Relaxed structures: amorphous Fe48B25Si14Co13

A learned potential made each cell by melting and quenching, and DFT then relaxed it at 0 K.

A cell of the glass, with its volume free (25 B, 13 Co, 48 Fe and 14 Si atoms), relaxed in r2SCAN:
100
Lattice="9.9928 0 0 0 9.9928 0 0 0 9.9928" pbc="T T T"
Fe 9.557 3.656 0.069
Co 4.442 3.203 0.214
Co 9.762 9.884 0.23
Si 6.303 9.199 0.354
Fe 4.011 9.516 0.39
B 3.309 4.899 0.597
Co 1.318 5.392 0.579
Si 8.348 1.608 0.709
Fe 2.096 3.078 1.026
Fe 5.287 5.227 1.214
Fe 9.201 6.144 1.178
B 9.101 8.22 1.19
Fe 1.963 0.497 1.284
B 3.776 1.644 1.3
Fe 6.007 1.362 1.545
Fe 1.213 8.029 1.559
B 5.986 3.451 1.726
Fe 7.08 7.109 1.652
Fe 8.01 3.985 1.877
B 0.326 4.216 1.95
Fe 0.204 2.063 2.193
Co 3.047 6.187 2.202
B 0.01 9.721 2.237
Fe 7.87 9.682 2.211
Si 3.343 8.394 2.418
Co 5.574 8.78 2.424
B 5.129 6.671 2.601
B 2.499 1.919 2.798
Co 4.333 3.095 2.802
Fe 4.112 0.595 2.961
Si 0.885 6.093 2.997
B 4.241 5.092 3.228
Fe 9.336 8.012 3.313
Fe 2.159 4.007 3.351
Si 8.328 5.898 3.369
Fe 1.562 0.047 3.539
Co 6.19 4.836 3.52
Si 7.971 2.559 3.711
Co 9.757 4.161 3.913
Fe 6.612 0.644 4.096
Co 9.201 0.628 4.09
Fe 6.735 7.521 4.113
Fe 1.988 7.823 4.303
B 5.086 1.982 4.368
B 3.383 9.308 4.355
Si 0.889 2.152 4.514
Fe 4.339 6.809 4.485
B 7.951 9.13 4.605
B 4.801 0.143 4.802
Fe 3.108 1.718 4.911
Fe 4.389 4.056 5.21
Co 0.249 6.348 5.305
Fe 7.788 5.07 5.404
B 5.9 5.98 5.487
Fe 6.626 2.843 5.647
Si 2.554 5.995 5.62
Fe 9.899 8.796 5.565
B 6.174 9.201 5.629
Fe 1.601 3.96 5.832
Fe 9.1 2.711 5.892
Si 1.874 9.875 5.91
B 9.653 4.639 6.078
B 5.729 7.574 6.076
B 9.815 0.823 6.166
Fe 4.02 8.747 6.189
Fe 7.769 0.493 6.353
Fe 7.879 7.877 6.353
B 6.071 4.643 6.472
Fe 5.277 1.137 6.566
B 8.816 6.037 6.854
Si 3.464 2.662 6.966
Co 1.358 1.8 7.063
Fe 1.923 7.934 7.194
Fe 4.314 6.25 7.28
B 9.8 7.407 7.268
B 6.877 2.064 7.735
Fe 7.815 4.046 7.693
Fe 1.305 5.763 7.681
Fe 6.731 6.279 7.699
Si 0.346 3.676 7.848
Fe 9.908 9.507 7.845
Fe 3.192 0.343 7.909
Fe 5.289 3.623 7.91
Fe 5.768 8.801 7.895
Fe 8.992 1.903 8.249
B 3.778 8.276 8.353
Fe 7.541 0.259 8.741
Fe 2.61 3.992 8.697
Co 9.184 5.66 8.778
Fe 5.226 1.191 9.022
B 4.438 5.101 9.206
Si 1.063 1.656 9.346
Fe 0.331 7.506 9.344
Fe 2.935 6.69 9.436
Co 7.938 7.868 9.362
Si 1.962 9.006 9.374
B 3.183 1.577 9.674
Fe 6.874 3.005 9.734
Fe 5.289 7.14 9.676
Si 7.215 5.413 9.893

A cell of the glass, with its volume free (25 B, 13 Co, 48 Fe and 14 Si atoms), relaxed in r2SCAN:
100
Lattice="10.0228 0 0 0 10.0228 0 0 0 10.0228" pbc="T T T"
Fe 7.101 6.124 0.036
Si 3.307 9.015 0.026
B 2.24 3.042 0.106
Fe 9.776 7.436 0.139
B 8.509 9.15 0.139
Si 6.512 9.785 0.414
B 0.019 9.489 0.823
Fe 1.238 4.926 1.147
Fe 3.234 6.992 1.108
B 0.23 1.097 1.306
Fe 5.82 4.345 1.296
Si 3.532 1.261 1.401
Fe 3.47 4.222 1.509
B 5.443 6.895 1.518
Fe 6.057 1.776 1.623
Fe 7.48 7.902 1.561
Co 8.386 0.318 1.739
Fe 9.001 5.782 1.781
B 1.188 6.892 1.805
Fe 1.885 9.493 1.814
Si 8.601 2.543 1.888
Fe 1.545 2.482 1.951
Fe 4.544 8.84 2.166
B 0.07 3.998 2.466
Co 9.855 8.206 2.521
B 2.453 5.841 2.591
Fe 6.779 5.916 2.811
Co 4.404 6.155 3.207
Fe 0.332 0.59 3.292
Fe 4.129 2.451 3.264
Si 6.187 3.492 3.446
Fe 2.253 7.735 3.434
Si 5.85 0.306 3.562
Fe 8.342 4.304 3.653
Fe 0.523 5.8 3.658
Co 6.122 8.037 3.74
B 2.105 2.078 3.823
Si 8.257 9.412 3.812
Fe 2.437 4.21 3.857
Fe 3.185 0.166 3.951
Co 7.674 1.773 3.954
Co 0.189 2.91 4.129
B 4.118 8.049 4.124
Fe 8.51 7.028 4.32
B 0.525 7.837 4.53
B 1.289 1.201 5.038
Si 4.519 4.074 5.044
B 0.892 9.501 4.957
B 0.981 4.51 5.282
Fe 6.464 5.937 5.315
Co 5.351 1.454 5.431
B 8.718 2.817 5.494
Co 3.015 2.125 5.61
Fe 3.977 6.436 5.553
Fe 9.352 0.737 5.685
Co 6.828 3.627 5.724
Fe 2.529 8.491 5.718
Fe 8.978 5.034 5.797
Fe 7.264 8.693 5.844
Fe 1.402 6.451 5.926
Co 4.908 8.668 5.856
B 3.723 0.299 6.038
Fe 9.639 8.394 6.343
Si 7.341 1.428 6.384
Fe 0.724 2.799 6.48
Fe 2.7 4.415 6.541
B 8.053 6.886 6.542
Fe 1.432 0.371 6.913
B 4.286 3.042 6.976
B 0.61 4.787 6.972
B 4.412 1.359 7.311
Fe 5.052 4.973 7.285
B 8.233 9.777 7.288
Si 5.867 7.263 7.46
Fe 8.761 3.137 7.671
Fe 6.051 9.879 7.747
Fe 7.433 5.269 7.784
Fe 6.092 2.598 7.917
Fe 9.668 6.48 7.878
Si 1.46 8.193 7.85
Fe 3.494 9.628 7.908
Fe 3.564 7.204 8.028
B 0.296 1.593 8.139
Fe 2.542 2.169 8.123
B 3.124 5.272 8.285
Fe 7.753 8.136 8.528
Fe 9.812 9.629 8.622
Co 1.394 4.321 8.683
Fe 7.919 1.113 8.953
Fe 4 3.642 9.137
B 6.047 4.354 9.154
Si 1.777 6.414 9.396
Fe 4.766 1.033 9.488
Si 9.336 4.951 9.548
Fe 1.66 0.734 9.747
Si 4.617 5.803 9.735
Co 5.33 8.02 9.781
Fe 0.088 2.618 9.9
B 5.761 2.785 9.933
Co 7.7 3.455 9.935

A cell of the glass, with its volume free (25 B, 13 Co, 48 Fe and 14 Si atoms), relaxed in r2SCAN:
100
Lattice="9.9658 0 0 0 9.9658 0 0 0 9.9658" pbc="T T T"
Si 9.334 7.33 0.176
B 1.993 7.324 0.269
B 2.47 0.927 0.465
Fe 6.828 7.052 0.49
B 4.11 3.736 0.684
Fe 7.985 9.369 0.807
Fe 5.055 5.504 0.934
Fe 0.716 5.57 0.926
Si 5.464 9.288 0.919
Fe 8.383 1.908 1.028
Fe 4.461 1.578 1.197
Si 2.125 3.704 1.314
Fe 3.027 9.129 1.348
Fe 0.564 0.582 1.356
Fe 6.268 3.229 1.448
Si 8.675 4.291 1.37
Fe 0.775 8.165 1.819
Fe 2.873 6.347 1.923
Fe 8.594 6.725 2.27
B 6.913 8.25 2.269
Fe 6.663 0.825 2.409
Co 2.437 1.653 2.511
Fe 0.222 2.83 2.499
Fe 4.861 7.73 2.521
Si 6.838 5.219 2.587
Co 4.078 3.779 2.652
B 8.817 1.017 2.785
B 1.843 9.667 3.018
B 5.171 2.199 3.115
Si 0.663 6.118 3.27
B 2.889 8.321 3.254
Co 8.537 8.996 3.27
Fe 4.267 0.134 3.372
Fe 7.898 2.938 3.383
Fe 1.995 4.275 3.619
Si 4.622 5.798 3.664
Co 0.439 0.664 3.97
Fe 6.843 7.005 4.013
B 1.409 2.376 4.234
Si 6.351 9.233 4.152
Fe 0.685 8.184 4.287
Fe 5.857 3.928 4.361
B 8.905 7.018 4.421
Fe 2.683 6.776 4.5
Si 9.832 3.782 4.643
Fe 3.539 2.227 4.679
Co 7.996 0.87 4.771
Fe 5.878 1.532 4.895
Co 8.032 4.943 5.051
Fe 2.559 9.498 5.077
Fe 4.594 8.074 5.209
B 9.324 9.469 5.265
B 4.32 0.355 5.531
B 7.519 3.011 5.512
Fe 3.646 4.684 5.484
B 1.65 1.324 5.626
Fe 0.754 5.735 5.716
B 7.781 6.697 5.828
Co 5.773 5.996 5.992
Fe 9.647 1.75 6.131
Fe 1.69 3.326 6.075
B 1.594 7.73 6.147
Co 9.449 7.683 6.334
Fe 6.993 8.524 6.323
Fe 5.289 3.053 6.574
B 8.625 9.923 6.797
B 8.884 5.753 6.917
Fe 3.207 6.559 6.938
Fe 0.853 9.667 6.871
Fe 3.157 1.316 7.043
Co 5.445 0.327 7.154
Fe 7.394 1.861 7.167
Fe 7.097 4.442 7.282
B 5.067 7.624 7.261
Si 3.249 8.897 7.318
Fe 9.65 3.843 7.39
B 1.702 4.99 7.428
Si 3.431 3.821 7.675
Si 7.179 6.759 7.95
B 7.35 9.953 8.027
Si 1.208 1.956 8.063
Fe 1.108 7.018 8.217
B 4.755 1.88 8.272
Fe 5.048 5.772 8.335
Co 8.735 8.532 8.388
Fe 9.134 1.015 8.757
B 0.71 4.952 8.837
Fe 6.088 8.6 8.765
Fe 8.723 5.459 9.092
Fe 4.011 0.203 9.189
Si 7.774 3.17 9.154
Co 5.369 3.496 9.187
Fe 1.676 9.346 9.212
B 6.669 5.074 9.443
Fe 2.751 5.287 9.433
Co 6.423 1.134 9.51
Co 2.995 2.57 9.454
Fe 3.936 7.602 9.491
Fe 0.251 3.204 9.841
B 9.787 9.333 9.896

A cell of the glass, with its volume free (25 B, 13 Co, 48 Fe and 14 Si atoms), relaxed in r2SCAN:
100
Lattice="10.0071 0 0 0 10.0071 0 0 0 10.0071" pbc="T T T"
Co 6.989 0.708 0.036
Fe 6.031 7.15 0.004
B 4.757 5.554 0.097
Fe 3.938 3.634 0.355
Co 1.8 4.617 0.412
B 3.125 1.399 0.643
Fe 1.069 0.756 0.671
Fe 3.333 6.805 0.889
Fe 6.167 4.27 0.953
Fe 9.673 5.631 0.999
Si 2.446 8.938 0.991
Fe 9.96 2.807 1.182
Fe 7.583 8.666 1.226
Co 5.131 9.357 1.152
Fe 5.006 1.889 1.539
Fe 0.184 8.137 1.472
B 1.436 6.225 1.689
B 6.631 0.596 2.087
Fe 2.293 2.689 2.108
Co 7.624 6.257 2.052
B 5.967 7.631 2.074
Fe 7.56 2.661 2.187
Fe 5 5.898 2.189
Fe 8.855 0.537 2.29
B 0.902 4.38 2.267
B 4.556 3.81 2.394
B 9.154 4.287 2.478
Fe 2.968 0.419 2.629
B 0.906 1.285 2.629
Co 2.78 5.1 2.689
B 5.054 0.331 2.945
B 6.217 4.528 3.063
Fe 2.079 7.56 3.134
Fe 4.273 8.315 3.072
Si 8.829 8.066 3.405
Fe 0.138 5.942 3.465
Fe 6.613 8.928 3.566
Fe 9.931 2.752 3.735
Si 4.137 2.215 3.768
B 3.794 6.368 3.835
Fe 0.537 9.659 3.804
Co 6.365 1.442 3.949
Co 7.988 4.578 3.991
B 8.001 2.465 4.113
Fe 6.055 6.575 4.238
Si 1.942 3.775 4.262
B 2.647 9.264 4.312
Fe 4.553 4.434 4.368
B 6.441 3.407 4.501
Fe 1.931 1.418 4.79
Co 4.408 0.213 4.899
Si 9.242 1.009 5.282
Fe 2.244 5.832 5.285
Si 8.512 6.36 5.329
Fe 3.928 7.772 5.334
Si 1.234 7.932 5.251
Fe 0.066 4.503 5.621
Fe 8.634 8.746 5.733
Si 6.262 8.28 5.856
Fe 5.126 2.428 5.953
Fe 6.843 0.517 6.077
Fe 7.955 2.85 6.052
Fe 6.592 4.863 6.142
B 2.853 9.445 6.083
Fe 2.674 3.626 6.437
Si 4.321 5.428 6.451
Fe 0.822 9.797 6.617
Fe 0.478 2.493 6.979
Co 0.312 7.045 7.05
Fe 2.887 1.218 7.156
Fe 4.678 9.522 7.207
B 8.375 7.272 7.267
Fe 2.675 7.495 7.334
Fe 8.577 5.112 7.435
Co 5.204 7.151 7.589
Si 1.225 5.012 7.666
Fe 8.598 0.806 7.76
B 9.28 8.73 7.787
B 8.584 2.932 7.997
B 6.29 0.528 8.144
Co 6.516 2.471 8.098
Si 4.256 3.15 8.058
Fe 7.171 8.723 8.053
B 7.098 6.598 8.178
B 1.069 0.906 8.37
Fe 5.821 4.927 8.462
Fe 3.362 5.397 8.618
Co 1.012 8.902 8.909
B 9.945 2.034 9.11
Fe 2.052 2.653 9.067
B 2.56 0.36 9.217
Fe 4.514 1.059 9.155
Fe 9.739 4.083 9.216
Co 3.68 8.451 9.193
B 5.587 9.182 9.202
Fe 1.373 6.698 9.446
Fe 8.911 7.366 9.43
Si 7.764 5.364 9.763
Si 9.113 9.808 9.846
Si 7.8 2.865 9.952
